Relaxed structures from a DFT study of an N dangling bond (backed by two Si) near the interface of Si4O5N2 on Si(001)

They can include metastable forms and reference structures, such as a clean host or a free molecule. Learned potentials proposed many of the starting structures, and made any amorphous part.

A reaction's end (H8N22O54Si154), relaxed in r2SCAN:
238
Lattice="11.5491 0 0 0 11.5491 0 -0.5436 -0.5228 28.8671" pbc="T T T"
O 10.911 7.293 0.162
O 3.304 11.325 0.323
O 0.395 11.351 0.298
Si 10.301 11.418 0.498
Si 9.297 3.843 0.567
O 5.149 6.024 0.591
Si 4.946 11.253 0.625
Si 2.195 3.558 0.653
Si 4.571 7.535 0.652
Si 5.194 3.283 0.824
Si 9.466 7.448 1.003
Si 2.271 7.587 1.012
Si 1.845 11.351 1.119
Si 9.56 1.789 1.809
O 5.553 8.072 1.838
Si 5.47 5.236 2.036
Si 1.79 5.526 2.02
Si 9.551 9.58 1.959
Si 5.484 1.458 2.134
Si 1.836 1.827 2.231
Si 9.376 5.516 2.227
Si 5.533 9.663 2.285
Si 1.816 9.422 2.376
Si 7.582 1.72 3.262
Si 11.351 1.859 3.41
Si 7.388 5.603 3.416
Si 11.401 5.558 3.426
Si 7.615 9.652 3.389
Si 3.646 5.56 3.504
Si 11.337 9.454 3.512
Si 3.695 1.724 3.629
Si 3.686 9.566 3.737
Si 7.494 3.649 4.734
Si 7.496 7.609 4.704
Si 7.58 -0.067 4.818
Si 11.352 7.498 4.811
Si 11.36 11.447 4.782
Si 3.696 3.686 4.914
Si 11.375 3.702 4.858
Si 3.695 7.513 4.872
Si 3.638 11.447 5.05
Si 9.404 7.532 6.136
Si 9.475 -0.107 6.192
Si 1.743 3.682 6.236
Si 5.641 3.672 6.215
Si 9.412 3.7 6.163
Si 1.732 7.534 6.186
Si 5.637 7.556 6.184
Si 5.655 11.426 6.221
Si 1.664 -0.114 6.253
Si 9.416 5.629 7.54
Si 1.705 9.475 7.535
Si 9.441 9.478 7.51
Si 1.721 1.781 7.612
Si 5.623 1.766 7.593
Si 9.451 1.793 7.571
Si 1.741 5.628 7.577
Si 5.646 5.626 7.552
Si 5.614 9.481 7.551
Si 3.676 1.754 8.921
Si 7.533 1.76 8.944
Si 3.695 5.634 8.915
Si 7.53 5.631 8.949
Si 11.351 5.632 8.926
Si 3.645 9.496 8.87
Si 7.535 9.49 8.91
Si 11.354 9.485 8.904
Si 11.362 1.78 8.959
Si -0.177 -0.161 10.312
Si 3.657 -0.167 10.284
Si 7.521 -0.159 10.321
Si -0.178 3.697 10.295
Si 3.682 3.679 10.261
Si 7.519 3.683 10.277
Si -0.177 7.587 10.273
Si 3.658 7.597 10.254
Si 7.529 7.583 10.281
Si 9.434 3.646 11.619
Si 1.768 3.661 11.637
Si 5.595 3.687 11.631
Si 9.46 7.608 11.63
Si 5.58 7.662 11.611
Si 1.761 -0.169 11.688
Si 5.562 -0.159 11.664
Si 9.453 -0.154 11.684
Si 1.745 7.561 11.655
Si 9.477 5.615 12.845
Si 5.534 5.697 12.85
Si 5.56 1.76 13.019
Si 1.753 5.589 12.964
Si 1.744 1.757 13.061
Si 9.44 1.762 13.058
Si 1.801 9.464 13.081
Si 5.613 9.525 13.113
Si 9.446 9.496 13.077
Si 7.513 5.776 14.046
Si -0.217 5.439 14.252
Si 3.691 5.675 14.312
Si -0.186 1.711 14.443
Si 7.477 1.726 14.385
Si 3.671 1.814 14.44
Si -0.155 9.421 14.401
Si 3.71 9.461 14.53
Si 7.553 9.626 14.518
Si 7.324 3.86 15.291
Si -0.128 7.365 15.531
Si 7.526 7.55 15.595
Si -0.186 -0.235 15.812
Si 3.733 -0.099 15.822
Si -0.268 3.614 15.839
Si 3.607 3.81 15.751
Si 3.73 7.475 15.877
Si 7.619 -0.014 16.061
Si 9.062 3.858 16.754
Si 5.619 4.446 16.805
Si 9.484 7.084 16.779
Si 1.68 6.881 16.933
Si 1.745 0.173 17.031
H 1.728 1.672 17.046
Si 5.776 6.8 16.952
Si 1.698 4.372 17.07
Si 5.578 -0.043 17.318
N 9.282 5.428 17.416
Si 9.68 -0.04 17.48
O 8.299 2.76 17.788
O 1.364 7.846 18.234
O 5.359 10.108 18.215
N 5.649 1.341 18.44
O 6.036 3.953 18.353
N 9.771 7.632 18.419
O 10.24 1.117 18.535
O 6.279 6.975 18.511
O 9.475 10.233 18.465
Si 6.897 2.599 18.615
O 1.977 3.709 18.555
Si 9.696 6.004 18.952
Si 1.841 -0.058 19.368
Si 9.386 8.935 19.426
O 11.127 5.437 19.463
N 3.557 -0.109 19.623
O 3.411 8.662 19.569
Si 4.425 9.934 19.559
Si 1.802 8.371 19.694
Si 4.536 1.315 19.802
Si 7.132 7.063 19.89
Si 10.864 1.32 20.04
N 1.042 1.483 19.957
Si 1.919 3.035 20.034
N 7.797 8.666 20.015
O 7.396 2.324 20.121
N 8.478 5.922 20.128
N 1.182 9.987 20.062
N 3.48 2.521 20.575
O 1.352 7.097 20.683
O 7.555 -0.302 20.809
Si 0.44 5.697 20.821
O 10.367 9.022 20.77
O 5.41 9.701 20.819
O 10.598 -0.009 20.914
O 10.142 2.5 20.894
H 6.139 6.846 20.939
O 1.32 4.29 20.979
Si 7.014 9.743 21.073
Si 7.045 1.183 21.244
Si -0.108 10.192 21.188
N 5.364 1.156 21.356
Si 9.008 5.645 21.734
H 5.702 4.259 22.047
N 10.743 5.87 22.032
H 2.894 0.528 22.096
Si 3.876 1.615 22.083
O 8.624 4.154 22.229
Si 9.253 2.671 22.265
O 7.998 1.65 22.464
H 5.355 4.741 22.494
O 8.093 6.693 22.563
O 7.319 9.272 22.607
O 0.534 10.374 22.677
Si 7.228 7.819 23.322
O 5.638 7.434 23.369
O 10.182 2.449 23.559
O 3.943 2.051 23.654
H 1.238 4.716 23.743
Si 10.956 6.165 23.72
O 10.797 7.751 24.07
Si 1.007 10.893 24.167
H 7.063 4.394 24.328
N 0.858 5.465 24.309
O 3.225 8.096 24.338
O 2.516 -0.068 24.374
O 9.644 5.538 24.462
O 0.057 0.56 24.634
Si 4.705 7.518 24.69
Si 3.58 1.042 24.921
Si 10.487 1.675 24.941
N 7.833 7.752 24.925
N 0.876 9.488 25.13
N 7.107 4.954 25.169
Si 8.381 6.088 25.32
Si 10.902 8.759 25.343
O 4.915 0.274 25.423
O 4.598 6.03 25.369
O 9.787 9.921 25.429
Si 2.194 8.506 25.546
O 9.206 0.929 25.597
N 5.376 8.624 25.824
O 10.999 2.794 25.977
Si 1.346 5.552 25.965
Si 7.057 8.836 26.039
N 7.271 10.558 26.024
O 3.027 1.951 26.14
Si 5.73 5.147 26.166
O 1.808 7.08 26.216
Si 8.899 11.023 26.24
O 2.474 4.472 26.392
Si 5.931 -0.076 26.656
O 10.876 7.918 26.72
O 2.956 9.383 26.658
N 5.094 3.675 26.793
N 8.866 6.157 26.946
Si 3.4 3.29 27.014
N 0.003 5.26 27.009
Si 4.451 9.106 27.175
O 6.491 1.303 27.302
Si -0.397 3.621 27.349
O 6.288 6.038 27.415
Si 10.455 6.514 27.425
O 7.452 8.385 27.556
O 9.227 11.019 27.832
Si 6.078 2.757 27.927
Si 7.621 6.798 27.949
N 5.098 10.543 27.883
O 0.722 2.833 28.198
O 4.374 7.891 28.221
O 9.888 3.599 28.323
O 7.43 3.453 28.476
H 1.207 7.31 28.525
N 3.189 2.99 28.73

A reaction's end (H8N22O54Si154), relaxed in r2SCAN:
238
Lattice="11.5491 0 0 0 11.5491 0 -0.5436 -0.5228 28.8671" pbc="T T T"
O 10.913 7.298 0.168
O 3.303 11.325 0.326
O 0.395 11.353 0.3
Si 10.3 11.424 0.499
Si 9.297 3.847 0.568
O 5.143 6.024 0.595
Si 4.945 11.251 0.63
Si 2.192 3.561 0.654
Si 4.569 7.536 0.654
Si 5.19 3.288 0.83
Si 9.468 7.454 1.007
Si 2.269 7.59 1.015
Si 1.844 11.353 1.121
Si 9.56 1.794 1.811
O 5.555 8.072 1.837
Si 5.466 5.238 2.041
Si 1.789 5.528 2.022
Si 9.55 9.585 1.961
Si 5.484 1.459 2.135
Si 1.836 1.829 2.232
Si 9.375 5.52 2.228
Si 5.531 9.662 2.29
Si 1.815 9.424 2.379
Si 7.582 1.722 3.263
Si 11.351 1.861 3.411
Si 7.387 5.605 3.418
Si 11.399 5.56 3.428
Si 7.614 9.653 3.391
Si 3.644 5.562 3.508
Si 11.335 9.457 3.514
Si 3.695 1.724 3.63
Si 3.685 9.565 3.74
Si 7.494 3.65 4.735
Si 7.496 7.61 4.705
Si 7.58 -0.065 4.819
Si 11.351 7.5 4.812
Si 11.36 11.45 4.783
Si 3.696 3.686 4.915
Si 11.375 3.704 4.86
Si 3.694 7.513 4.876
Si 3.639 11.448 5.051
Si 9.404 7.532 6.137
Si 9.475 -0.105 6.193
Si 1.743 3.683 6.237
Si 5.641 3.672 6.216
Si 9.412 3.701 6.164
Si 1.731 7.535 6.188
Si 5.638 7.556 6.185
Si 5.655 11.427 6.221
Si 1.665 -0.113 6.254
Si 9.416 5.63 7.541
Si 1.706 9.476 7.535
Si 9.442 9.479 7.51
Si 1.721 1.782 7.614
Si 5.624 1.767 7.594
Si 9.452 1.794 7.572
Si 1.742 5.628 7.578
Si 5.647 5.627 7.552
Si 5.615 9.482 7.552
Si 3.678 1.754 8.922
Si 7.534 1.76 8.945
Si 3.696 5.634 8.915
Si 11.352 5.632 8.926
Si 3.646 9.497 8.87
Si 7.536 9.49 8.91
Si 11.355 9.486 8.904
Si 11.362 1.78 8.96
Si 7.531 5.631 8.95
Si -0.176 -0.161 10.312
Si 3.659 -0.167 10.284
Si 7.523 -0.159 10.321
Si -0.176 3.697 10.296
Si 3.684 3.679 10.261
Si 7.521 3.683 10.278
Si -0.175 7.588 10.272
Si 3.659 7.597 10.253
Si 7.531 7.583 10.281
Si 9.436 3.645 11.62
Si 1.77 3.66 11.636
Si 5.596 3.687 11.631
Si 9.463 7.607 11.63
Si 5.582 7.662 11.61
Si 1.763 -0.17 11.687
Si 5.564 -0.159 11.663
Si 9.456 -0.154 11.684
Si 1.747 7.561 11.654
Si 9.481 5.615 12.844
Si 5.536 5.698 12.85
Si 5.563 1.76 13.018
Si 1.755 5.589 12.963
Si 1.746 1.756 13.06
Si 9.444 1.761 13.057
Si 1.804 9.463 13.08
Si 5.615 9.524 13.113
Si 9.449 9.495 13.076
Si 7.515 5.778 14.043
Si -0.213 5.438 14.251
Si 3.693 5.675 14.311
Si -0.182 1.708 14.443
Si 7.481 1.725 14.383
Si 3.674 1.812 14.439
Si -0.151 9.419 14.4
Si 3.713 9.459 14.529
Si 7.556 9.625 14.517
Si 7.33 3.861 15.285
Si -0.125 7.363 15.53
Si 7.53 7.549 15.595
Si 3.612 3.808 15.749
Si -0.181 -0.239 15.811
Si 3.737 -0.101 15.819
Si -0.26 3.612 15.839
Si 3.732 7.474 15.877
Si 7.623 -0.015 16.059
Si 9.069 3.858 16.747
Si 5.624 4.444 16.799
Si 9.488 7.082 16.779
Si 5.779 6.797 16.95
Si 1.683 6.879 16.934
Si 1.75 0.17 17.03
H 1.731 1.669 17.045
Si 1.706 4.371 17.073
Si 5.582 -0.045 17.315
N 9.288 5.425 17.415
Si 9.683 -0.043 17.477
O 8.305 2.754 17.772
O 1.363 7.842 18.235
O 5.364 10.105 18.213
O 6.044 3.951 18.346
N 5.653 1.34 18.435
N 9.776 7.629 18.419
O 10.249 1.116 18.529
O 6.278 6.965 18.51
O 9.473 10.23 18.463
Si 6.904 2.596 18.603
O 1.991 3.708 18.558
Si 9.702 6 18.952
Si 1.85 -0.06 19.366
Si 9.384 8.931 19.423
O 11.133 5.434 19.464
N 3.566 -0.109 19.622
O 3.41 8.662 19.563
Si 4.427 9.931 19.555
Si 1.802 8.37 19.693
Si 4.547 1.315 19.802
Si 7.134 7.049 19.888
Si 10.878 1.324 20.03
N 1.055 1.482 19.953
Si 1.931 3.034 20.038
N 7.796 8.651 20.011
O 7.415 2.315 20.104
N 8.483 5.914 20.127
N 1.184 9.987 20.062
N 3.491 2.517 20.583
O 1.352 7.097 20.685
O 7.555 -0.318 20.779
Si 0.443 5.694 20.824
O 10.365 9.028 20.767
O 5.408 9.691 20.817
O 10.603 -0.001 20.909
O 10.173 2.517 20.881
H 6.141 6.822 20.938
O 1.328 4.29 20.98
Si 7.014 9.732 21.064
Si 7.065 1.171 21.221
Si -0.109 10.196 21.184
N 5.384 1.157 21.353
Si 9.008 5.639 21.735
N 10.744 5.865 22.034
H 2.926 0.502 22.092
Si 3.892 1.603 22.085
Si 9.277 2.671 22.249
O 8.622 4.144 22.224
O 8.052 1.612 22.421
O 8.093 6.689 22.564
O 7.32 9.27 22.6
O 0.528 10.376 22.675
Si 7.229 7.819 23.322
O 5.64 7.435 23.374
O 10.19 2.458 23.556
O 3.941 2.043 23.655
H 1.237 4.717 23.747
Si 10.954 6.165 23.723
O 10.796 7.751 24.075
Si 1.001 10.895 24.165
N 0.856 5.466 24.311
O 3.225 8.103 24.337
O 2.508 -0.066 24.371
H 6.987 2.047 24.415
H 7.081 4.386 24.361
O 9.64 5.541 24.464
O 0.055 0.563 24.632
H 6.399 2.353 24.745
Si 4.704 7.522 24.692
Si 3.571 1.038 24.925
Si 10.49 1.682 24.939
N 7.838 7.766 24.923
N 0.873 9.491 25.129
N 7.099 4.985 25.173
Si 8.382 6.104 25.324
Si 10.9 8.763 25.346
O 4.889 0.257 25.445
O 4.59 6.041 25.384
O 9.785 9.927 25.432
Si 2.193 8.512 25.545
O 9.208 0.936 25.594
N 5.376 8.628 25.826
O 11 2.8 25.977
Si 1.345 5.558 25.966
Si 7.057 8.845 26.038
N 7.268 10.569 26.026
O 3.023 1.961 26.137
Si 5.727 5.162 26.176
O 1.805 7.086 26.215
Si 8.897 11.031 26.241
O 2.473 4.479 26.397
Si 5.923 -0.077 26.667
O 10.877 7.926 26.725
O 2.956 9.388 26.657
N 5.094 3.683 26.797
N 8.867 6.17 26.949
Si 3.399 3.296 27.016
N 0.002 5.266 27.012
Si 4.449 9.105 27.177
O 6.474 1.301 27.323
Si -0.398 3.627 27.35
O 6.288 6.048 27.429
Si 10.457 6.522 27.43
O 7.453 8.395 27.556
O 9.226 11.029 27.833
Si 6.073 2.763 27.936
N 5.1 10.536 27.893
Si 7.623 6.809 27.954
O 0.719 2.837 28.2
O 4.365 7.888 28.22
O 9.886 3.605 28.322
O 7.43 3.454 28.477
H 1.208 7.311 28.527
N 3.187 2.992 28.731

A reaction's end (H8N22O54Si154), relaxed in r2SCAN:
238
Lattice="11.5491 0 0 0 11.5491 0 -0.5436 -0.5228 28.8671" pbc="T T T"
O 10.913 7.298 0.168
O 3.303 11.325 0.327
O 0.395 11.353 0.3
Si 10.3 11.424 0.499
Si 9.298 3.847 0.569
O 5.145 6.024 0.596
Si 4.945 11.251 0.631
Si 2.194 3.56 0.654
Si 4.569 7.535 0.654
Si 5.191 3.288 0.831
Si 9.468 7.454 1.007
Si 2.27 7.589 1.016
Si 1.844 11.353 1.122
Si 9.56 1.793 1.812
O 5.555 8.072 1.837
Si 5.467 5.238 2.042
Si 1.789 5.527 2.023
Si 9.55 9.585 1.962
Si 5.484 1.459 2.135
Si 1.836 1.829 2.232
Si 9.375 5.52 2.229
Si 5.532 9.662 2.291
Si 1.815 9.424 2.379
Si 7.582 1.722 3.264
Si 11.352 1.861 3.412
Si 7.387 5.605 3.419
Si 11.4 5.56 3.428
Si 7.614 9.653 3.392
Si 3.644 5.561 3.508
Si 11.336 9.457 3.515
Si 3.696 1.724 3.631
Si 3.685 9.565 3.741
Si 7.495 3.65 4.736
Si 7.496 7.61 4.706
Si 7.581 -0.065 4.819
Si 11.352 7.5 4.812
Si 11.361 11.45 4.784
Si 3.696 3.686 4.916
Si 11.376 3.704 4.86
Si 3.694 7.513 4.877
Si 3.639 11.448 5.052
Si 9.405 7.532 6.138
Si 9.475 -0.105 6.194
Si 1.743 3.683 6.238
Si 5.642 3.672 6.217
Si 9.412 3.701 6.164
Si 1.731 7.534 6.188
Si 5.638 7.556 6.186
Si 5.656 11.427 6.222
Si 1.665 -0.113 6.255
Si 9.417 5.63 7.542
Si 1.706 9.476 7.536
Si 9.443 9.479 7.511
Si 1.722 1.782 7.614
Si 5.624 1.767 7.595
Si 9.453 1.794 7.573
Si 1.743 5.628 7.579
Si 5.647 5.627 7.553
Si 5.616 9.482 7.553
Si 3.678 1.754 8.923
Si 7.535 1.76 8.946
Si 3.697 5.634 8.916
Si 11.353 5.632 8.927
Si 3.647 9.497 8.871
Si 7.537 9.49 8.911
Si 11.356 9.486 8.905
Si 11.363 1.78 8.96
Si 7.532 5.631 8.951
Si -0.175 -0.161 10.313
Si 3.659 -0.167 10.285
Si 7.524 -0.159 10.322
Si -0.175 3.697 10.296
Si 3.684 3.679 10.262
Si 7.521 3.683 10.278
Si -0.174 7.588 10.273
Si 3.66 7.597 10.254
Si 7.532 7.583 10.281
Si 9.437 3.646 11.62
Si 1.771 3.66 11.637
Si 5.597 3.687 11.632
Si 9.463 7.607 11.63
Si 5.582 7.662 11.61
Si 1.764 -0.17 11.688
Si 5.565 -0.159 11.664
Si 9.456 -0.154 11.684
Si 1.748 7.561 11.655
Si 9.482 5.615 12.845
Si 5.537 5.698 12.85
Si 5.564 1.76 13.019
Si 1.756 5.589 12.964
Si 1.747 1.756 13.06
Si 9.445 1.761 13.058
Si 1.805 9.463 13.081
Si 5.616 9.524 13.113
Si 9.45 9.495 13.077
Si 7.516 5.779 14.044
Si -0.212 5.438 14.252
Si 3.693 5.675 14.312
Si -0.181 1.709 14.443
Si 7.481 1.726 14.383
Si 3.675 1.813 14.439
Si -0.15 9.419 14.4
Si 3.714 9.46 14.53
Si 7.557 9.625 14.517
Si 7.331 3.861 15.285
Si -0.124 7.363 15.531
Si 7.531 7.55 15.596
Si 3.612 3.808 15.75
Si -0.181 -0.239 15.812
Si 3.737 -0.101 15.82
Si -0.26 3.613 15.839
Si 3.733 7.475 15.878
Si 7.623 -0.014 16.06
Si 9.071 3.858 16.747
Si 5.625 4.444 16.799
Si 9.489 7.082 16.78
Si 1.683 6.88 16.935
Si 1.75 0.17 17.031
H 1.732 1.669 17.046
Si 5.779 6.797 16.95
Si 1.707 4.371 17.073
Si 5.582 -0.045 17.316
N 9.289 5.426 17.416
Si 9.684 -0.043 17.478
O 8.306 2.754 17.773
O 1.363 7.843 18.236
O 5.365 10.105 18.213
O 6.045 3.951 18.346
N 5.654 1.34 18.435
N 9.777 7.629 18.42
O 10.25 1.117 18.529
O 6.278 6.965 18.511
O 9.473 10.231 18.463
Si 6.905 2.596 18.603
O 1.992 3.708 18.559
Si 9.703 6.001 18.952
Si 1.851 -0.059 19.367
Si 9.385 8.932 19.424
O 11.134 5.435 19.464
N 3.567 -0.108 19.622
O 3.411 8.662 19.563
Si 4.428 9.932 19.555
Si 1.803 8.371 19.694
Si 4.548 1.315 19.802
Si 7.135 7.049 19.888
Si 10.879 1.324 20.03
N 1.056 1.482 19.953
Si 1.932 3.035 20.038
N 7.797 8.652 20.012
O 7.416 2.315 20.104
N 8.484 5.914 20.127
N 1.185 9.988 20.063
N 3.492 2.518 20.584
O 1.353 7.097 20.686
O 7.556 -0.318 20.78
Si 0.444 5.695 20.824
O 10.365 9.029 20.768
O 5.409 9.691 20.817
O 10.603 0 20.909
O 10.174 2.518 20.881
H 6.142 6.822 20.939
O 1.329 4.29 20.981
Si 7.014 9.732 21.064
Si 7.066 1.171 21.221
Si -0.108 10.197 21.184
N 5.385 1.157 21.353
Si 9.009 5.639 21.736
N 10.745 5.865 22.035
H 2.926 0.502 22.093
Si 3.893 1.603 22.085
Si 9.278 2.671 22.249
O 8.624 4.145 22.224
O 8.053 1.613 22.421
O 8.094 6.689 22.564
O 7.321 9.27 22.601
O 0.528 10.377 22.676
Si 7.23 7.819 23.322
O 5.641 7.435 23.374
O 10.192 2.458 23.556
O 3.943 2.042 23.656
H 1.242 4.721 23.746
Si 10.955 6.166 23.723
O 10.796 7.752 24.075
Si 1.001 10.895 24.166
N 0.857 5.467 24.313
O 3.225 8.102 24.338
O 2.508 -0.065 24.371
H 6.987 2.043 24.412
H 7.084 4.383 24.363
O 9.641 5.541 24.465
O 0.055 0.564 24.635
Si 4.705 7.522 24.692
H 6.406 2.351 24.753
Si 3.571 1.038 24.926
Si 10.489 1.682 24.94
N 7.838 7.766 24.924
N 0.874 9.491 25.13
N 7.101 4.984 25.174
Si 8.383 6.103 25.325
Si 10.9 8.763 25.346
O 4.889 0.256 25.445
O 4.591 6.04 25.384
O 9.786 9.927 25.433
Si 2.194 8.512 25.545
O 9.207 0.936 25.593
N 5.377 8.628 25.827
O 10.997 2.8 25.978
Si 1.346 5.558 25.967
Si 7.058 8.845 26.039
N 7.268 10.568 26.027
O 3.024 1.961 26.137
Si 5.728 5.162 26.176
O 1.806 7.086 26.216
Si 8.897 11.031 26.241
O 2.474 4.479 26.398
Si 5.923 -0.077 26.668
O 10.878 7.926 26.725
O 2.956 9.389 26.658
N 5.095 3.683 26.797
Si 3.4 3.296 27.017
N 0.003 5.266 27.012
N 8.867 6.169 26.95
Si 4.449 9.105 27.178
O 6.473 1.3 27.324
Si -0.397 3.627 27.351
O 6.288 6.048 27.429
Si 10.457 6.522 27.431
O 7.454 8.395 27.556
O 9.226 11.03 27.834
Si 6.074 2.763 27.936
N 5.1 10.535 27.894
Si 7.623 6.809 27.954
O 0.721 2.837 28.198
O 4.365 7.887 28.22
O 9.89 3.606 28.326
O 7.432 3.453 28.476
H 1.209 7.311 28.528
N 3.188 2.992 28.732

A reaction's end (H8N22O54Si154), relaxed in HSE06:
238
Lattice="11.5491 0 0 0 11.5491 0 -0.5436 -0.5228 28.8671" pbc="T T T"
O 10.919 7.278 0.161
O 0.396 11.35 0.327
O 3.305 11.317 0.345
Si 10.304 11.415 0.522
Si 9.305 3.828 0.572
O 5.155 6.029 0.614
Si 4.945 11.247 0.635
Si 2.201 3.562 0.664
Si 4.577 7.537 0.678
Si 5.186 3.289 0.831
Si 9.479 7.441 1.001
Si 2.278 7.581 1.042
Si 1.848 11.349 1.138
Si 9.57 1.785 1.83
O 5.557 8.072 1.863
Si 1.803 5.519 2.045
Si 9.561 9.571 1.972
Si 5.485 1.459 2.138
Si 5.471 5.235 2.052
Si 1.847 1.828 2.243
Si 9.386 5.509 2.228
Si 5.537 9.663 2.302
Si 1.821 9.42 2.395
Si 7.586 1.717 3.269
Si 11.362 1.857 3.423
Si 7.398 5.597 3.424
Si 11.407 5.553 3.437
Si 7.623 9.647 3.398
Si 3.655 5.559 3.523
Si 11.342 9.45 3.528
Si 3.704 1.722 3.641
Si 3.692 9.565 3.753
Si 7.502 3.643 4.741
Si 7.504 7.604 4.71
Si 7.588 -0.069 4.824
Si 11.359 7.492 4.822
Si 11.368 11.446 4.791
Si 3.706 3.683 4.926
Si 11.383 3.7 4.87
Si 3.703 7.512 4.886
Si 3.646 11.447 5.063
Si 9.41 7.528 6.143
Si 9.482 -0.108 6.198
Si 1.752 3.68 6.244
Si 5.651 3.668 6.224
Si 9.418 3.696 6.17
Si 1.739 7.53 6.194
Si 5.647 7.553 6.191
Si 5.665 11.423 6.227
Si 1.671 11.433 6.261
Si 9.423 5.625 7.545
Si 1.713 9.472 7.539
Si 9.449 9.476 7.513
Si 1.728 1.778 7.618
Si 5.633 1.763 7.599
Si 9.459 1.79 7.576
Si 1.75 5.625 7.584
Si 5.654 5.624 7.557
Si 5.624 9.479 7.556
Si 3.685 1.75 8.924
Si 7.542 1.756 8.948
Si 3.704 5.632 8.919
Si 11.358 5.63 8.929
Si 3.654 9.494 8.872
Si 7.544 9.488 8.913
Si 11.361 9.484 8.906
Si 11.369 1.778 8.963
Si 7.539 5.629 8.954
Si -0.169 -0.163 10.314
Si 3.665 -0.17 10.286
Si 7.531 -0.162 10.323
Si -0.169 3.695 10.296
Si 3.691 3.676 10.261
Si 7.528 3.68 10.277
Si -0.169 7.586 10.273
Si 3.665 7.596 10.255
Si 7.538 7.582 10.282
Si 9.443 3.644 11.617
Si 1.777 3.659 11.634
Si 5.604 3.682 11.628
Si 9.469 7.608 11.629
Si 5.588 7.661 11.608
Si 1.769 -0.172 11.688
Si 5.571 -0.162 11.663
Si 9.462 -0.156 11.685
Si 1.752 7.561 11.654
Si 9.488 5.615 12.839
Si 5.542 5.694 12.84
Si 5.569 1.758 13.015
Si 1.762 5.589 12.96
Si 1.752 1.757 13.057
Si 9.449 1.762 13.055
Si 1.808 9.461 13.08
Si 5.621 9.522 13.112
Si 9.454 9.494 13.077
Si 7.52 5.775 14.032
Si -0.207 5.441 14.246
Si 3.702 5.672 14.302
Si -0.178 1.713 14.437
Si 7.486 1.724 14.379
Si 3.679 1.812 14.433
Si -0.147 9.42 14.4
Si 3.718 9.456 14.526
Si 7.561 9.625 14.515
Si 7.335 3.862 15.278
Si -0.119 7.362 15.529
Si 7.536 7.542 15.581
Si 3.616 3.808 15.739
Si -0.181 -0.231 15.804
Si 3.736 -0.101 15.812
Si -0.261 3.618 15.83
Si 3.745 7.466 15.865
Si 7.622 -0.013 16.056
Si 9.068 3.86 16.746
Si 5.628 4.445 16.788
Si 9.489 7.074 16.771
Si 5.792 6.795 16.944
Si 1.697 6.873 16.92
Si 1.75 0.188 17.018
H 1.733 1.687 17.014
Si 1.708 4.37 17.057
Si 5.576 -0.039 17.312
N 9.292 5.425 17.417
Si 9.684 -0.037 17.473
O 8.296 2.754 17.763
O 1.398 7.832 18.226
O 5.358 10.116 18.209
O 6.038 3.945 18.332
N 5.645 1.345 18.426
N 9.763 7.634 18.405
O 9.479 10.23 18.445
O 10.24 1.112 18.537
O 1.98 3.709 18.543
O 6.299 6.976 18.499
Si 6.899 2.595 18.597
Si 9.698 6.012 18.95
Si 1.847 -0.052 19.355
Si 9.391 8.94 19.413
O 11.127 5.453 19.466
N 3.56 -0.102 19.611
O 3.424 8.669 19.571
Si 4.43 9.944 19.554
Si 1.818 8.37 19.683
Si 4.538 1.321 19.789
N 1.045 1.486 19.942
Si 7.145 7.075 19.881
Si 10.871 1.313 20.037
Si 1.919 3.039 20.022
N 7.806 8.677 20.011
N 1.195 9.987 20.043
O 7.404 2.312 20.097
N 8.487 5.936 20.13
N 3.477 2.519 20.567
O 1.361 7.103 20.676
O 10.384 9.025 20.745
O 7.558 -0.299 20.826
Si 0.445 5.708 20.817
O 5.417 9.713 20.81
O 10.621 -0.016 20.908
O 10.15 2.48 20.907
H 6.145 6.861 20.929
O 1.322 4.298 20.962
Si 7.019 9.746 21.073
Si 7.045 1.19 21.232
Si -0.089 10.185 21.174
N 5.365 1.166 21.336
Si 9.017 5.653 21.735
H 4.759 4.607 21.793
N 10.752 5.884 22.032
H 2.903 0.513 22.083
Si 3.877 1.607 22.071
O 8.646 4.157 22.217
Si 9.254 2.668 22.268
H 4.961 5.051 22.357
O 7.984 1.668 22.454
O 8.088 6.688 22.565
O 7.314 9.262 22.602
O 0.553 10.358 22.664
Si 7.223 7.814 23.322
O 5.635 7.436 23.378
O 3.954 2.034 23.642
O 10.16 2.435 23.575
H 1.274 4.76 23.722
Si 10.957 6.169 23.723
O 10.794 7.749 24.085
Si 1.01 10.882 24.157
N 0.852 5.462 24.313
O 2.51 -0.06 24.368
H 7.08 4.373 24.351
O 3.231 8.085 24.351
O 9.64 5.543 24.454
O 0.045 0.539 24.612
Si 4.711 7.514 24.704
Si 3.585 1.037 24.914
Si 10.487 1.655 24.947
N 7.824 7.751 24.925
N 0.883 9.48 25.127
N 7.113 4.954 25.175
Si 8.382 6.093 25.317
O 4.909 0.258 25.426
O 4.614 6.029 25.383
Si 10.911 8.753 25.358
O 9.789 9.904 25.469
O 9.217 0.91 25.619
Si 2.197 8.492 25.553
N 5.375 8.62 25.84
O 11.016 2.762 25.987
Si 1.345 5.541 25.965
Si 7.056 8.832 26.047
N 7.271 10.553 26.043
O 3.047 1.956 26.131
Si 5.743 5.146 26.177
O 1.81 7.066 26.22
Si 8.901 11.011 26.268
O 2.476 4.465 26.39
Si 5.922 -0.085 26.663
O 10.901 7.905 26.728
O 2.955 9.363 26.67
N 5.101 3.678 26.805
N 8.876 6.165 26.939
Si 3.407 3.291 27.014
N 0 5.243 27.004
Si 4.449 9.097 27.191
O 6.467 1.297 27.308
Si -0.398 3.605 27.351
O 6.306 6.029 27.428
Si 10.465 6.504 27.425
O 7.456 8.378 27.558
Si 6.071 2.75 27.939
Si 7.637 6.796 27.947
N 5.092 10.537 27.893
O 9.223 11.013 27.861
O 0.712 2.84 28.226
O 9.874 3.58 28.307
O 4.375 7.896 28.25
O 7.425 3.421 28.506
H 1.218 7.286 28.55
N 3.187 2.994 28.73
